Relaxed structures: Pm-3m TmTl(110) on P2/c InNbO4(110)

2 cells of TmTl(110) on 1 of InNbO4(110), with [1-10] along [001]; the film is strained by +1.9% and −1.9% in the plane and −0.5% along its normal. The learned potential PET-MAD placed the film on the substrate, for up to three pairs of terminations. DFT then relaxed up to 6 Å on each side of the interface, with the rest of the substrate held and the rest of the film rigid, and the same atoms of each slab alone.

The interface (10 In, 10 Nb, 40 O, 10 Tl and 10 Tm atoms), relaxed in r2SCAN+rVV10:
80
Lattice="5.1463 0 0 -0.0866 7.5468 0 0 0 44.8" pbc="T T F"
O 1.282 1.048 6.652
O 1.757 4.556 6.71
In 1.54 6.582 7.282
Nb 1.272 2.817 7.362
O 4.702 3.191 7.765
O 3.398 7.212 7.905
O 2.146 2.551 8.994
O 0.525 6.237 9.084
Nb 4.002 7.186 9.627
In 3.981 3.42 9.702
O 4.817 1.367 9.884
O 3.052 5.285 9.909
O 2.441 0.002 10.698
O 0.628 3.933 10.765
In 1.429 1.82 10.99
Nb 1.42 5.631 10.975
O 4.949 6.615 11.494
O 3.192 2.847 11.658
O 2.173 5.521 12.697
O 0.463 1.754 12.85
Nb 3.99 2.767 13.366
In 3.946 6.555 13.353
O 3.036 0.854 13.605
O 4.746 4.478 13.572
O 2.37 3.097 14.453
O 0.573 7.02 14.486
Nb 1.416 1.184 14.692
In 1.373 4.943 14.705
O 4.943 2.197 15.207
O 3.146 5.977 15.36
O 2.173 1.089 16.413
O 0.376 4.869 16.566
In 3.946 2.123 17.068
Nb 3.903 5.882 17.081
O 4.746 0.046 17.287
O 2.949 3.969 17.32
O 0.573 2.589 18.201
O 2.284 6.212 18.168
In 1.373 0.511 18.42
Nb 1.33 4.299 18.408
O 4.857 5.312 18.923
O 3.146 1.545 19.076
O 2.09 4.244 20.125
O 0.366 0.386 20.29
Nb 3.925 1.439 20.795
In 3.883 5.272 20.769
O 4.667 3.17 20.95
O 2.873 7.087 21.1
O 2.322 1.78 21.897
In 1.305 3.613 22.067
O 0.401 5.701 22.087
Nb 1.26 7.438 22.21
O 4.946 1.009 22.657
O 3.057 4.634 22.733
O 1.875 7.352 23.933
O 0.441 3.555 23.975
Nb 4.106 4.784 24.26
In 4.455 1.73 24.603
O 4.394 6.51 24.827
O 2.535 4.803 25.502
Tm 2.494 6.904 25.861
Tm 2.646 3.137 26.735
Tl 0.265 1.045 27.346
Tl 0.039 4.934 27.435
Tl 2.731 1.133 29.703
Tl 2.704 4.901 29.651
Tm 0.142 3.006 29.804
Tm 0.11 6.793 29.811
Tl 0.167 1.135 32.375
Tm 2.718 3.022 32.375
Tl 0.123 4.909 32.375
Tm 2.675 6.795 32.375
Tm 0.143 3.021 35.032
Tm 0.1 6.794 35.032
Tl 2.741 1.134 35.069
Tl 2.698 4.908 35.069
Tl 0.152 1.122 37.816
Tm 2.706 3.009 37.78
Tl 0.109 4.896 37.816
Tm 2.663 6.782 37.78

The strained slab of Pm-3m TmTl(110) alone (10 Tl and 10 Tm atoms), relaxed in r2SCAN+rVV10:
20
Lattice="5.1463 0 0 -0.0866 7.5468 0 0 0 24" pbc="T T F"
Tl 0.353 1.263 6.566
Tl 0.31 5.037 6.567
Tm 2.907 3.151 6.722
Tm 2.863 6.924 6.72
Tl 2.954 1.258 9.39
Tm 0.358 3.144 9.376
Tl 2.911 5.032 9.39
Tm 0.315 6.918 9.376
Tl 0.4 1.251 12.001
Tm 2.951 3.138 12.001
Tl 0.356 5.025 12.001
Tm 2.908 6.912 12.001
Tl 2.974 1.25 14.695
Tm 0.376 3.137 14.658
Tl 2.931 5.024 14.695
Tm 0.333 6.91 14.658
Tl 0.385 1.238 17.442
Tm 2.939 3.125 17.405
Tl 0.342 5.012 17.442
Tm 2.896 6.898 17.405
